Relaxed structures: In0.8125Ga0.1875As/In0.1875Al0.75Ga0.0625As0.5Sb0.5 on In0.75Al0.25As(001)

Each layer is strained to the substrate's lattice, and an alloy is one quasirandom cell.

A superlattice of the two layers (Al18As38Ga7In23Sb10), relaxed in r2SCAN:
96
Lattice="8.4584 0 0 0 8.4584 0 0 0 36.0121" pbc="T T T"
In 4.233 0.041 0.711
In 0.01 4.244 0.676
Ga 4.204 4.196 0.736
In 8.447 8.421 0.688
As 2.193 4.227 2.153
As 6.255 4.297 2.169
As 2.115 8.452 2.239
As 6.333 8.364 2.293
In 2.137 2.141 3.74
In 6.324 2.142 3.721
In 2.146 6.31 3.741
Ga 6.298 6.294 3.694
As 8.345 6.325 5.123
As 8.455 2.113 5.24
As 4.33 6.246 5.239
As 4.237 2.207 5.323
Ga 4.256 4.244 6.731
In 8.442 4.25 6.739
In 4.249 8.438 6.743
In 8.434 8.422 6.748
As 2.222 4.246 8.17
As 6.244 4.232 8.201
As 2.126 8.448 8.293
As 6.329 8.457 8.325
In 2.162 2.16 9.816
In 6.306 2.157 9.817
In 2.161 6.306 9.814
In 6.302 6.305 9.816
As 8.448 2.133 11.33
As 8.457 6.329 11.308
As 4.235 6.252 11.439
As 4.251 2.219 11.464
In 8.423 4.246 12.89
Ga 4.26 4.255 12.9
In 4.25 8.448 12.908
In 8.431 8.446 12.87
As 2.211 4.232 14.274
As 2.104 0.014 14.399
As 6.246 4.329 14.425
As 6.347 8.363 14.503
In 6.315 2.135 15.93
In 2.15 2.171 15.89
In 2.124 6.305 15.869
Ga 6.325 6.33 15.94
As 0.022 2.157 17.437
As 4.28 6.341 17.402
As 8.396 6.317 17.369
As 4.213 2.136 17.52
Al 0.087 0.008 18.687
Al 0.005 4.242 18.781
Ga 4.223 4.271 18.829
Al 4.13 8.439 18.77
As 6.371 4.3 20.141
As 2.081 0.007 20.184
As 2.089 4.233 20.188
Sb 6.367 8.395 20.18
Al 2.029 6.341 21.533
Al 2.098 2.131 21.606
Al 6.456 6.221 21.657
In 6.347 2.225 21.753
As 0.053 6.301 23.041
As 4.078 2.162 23.141
Sb 4.203 6.318 23.069
As 0.143 2.147 23.15
Al 0.033 8.427 24.398
Al 4.205 0.105 24.509
Al 0.122 4.253 24.508
Al 4.092 4.152 24.62
As 2.071 4.282 26.027
Sb 6.371 4.26 26.022
Sb 6.381 8.424 26.013
Sb 2.084 8.395 26.054
Al 2.102 6.21 27.542
In 2.022 2.217 27.667
Al 6.35 6.342 27.653
In 6.47 2.11 27.792
Sb 0.05 6.319 29.209
Sb 4.173 6.308 29.193
As 0.064 2.147 29.416
Sb 4.199 2.142 29.388
Al 0.146 0.074 30.737
Al 0.027 4.168 30.818
Al 4.06 8.406 30.823
Ga 4.208 4.278 30.9
As 6.382 4.292 32.167
Sb 6.354 8.376 32.153
As 2.083 0.022 32.317
As 2.08 4.211 32.276
Al 2.009 6.321 33.618
Al 2.122 2.145 33.742
Al 6.463 6.225 33.668
In 6.314 2.194 33.758
Sb 4.224 6.241 35.097
As 0.018 6.325 35.07
As 0.087 2.109 35.162
As 4.127 2.225 35.246
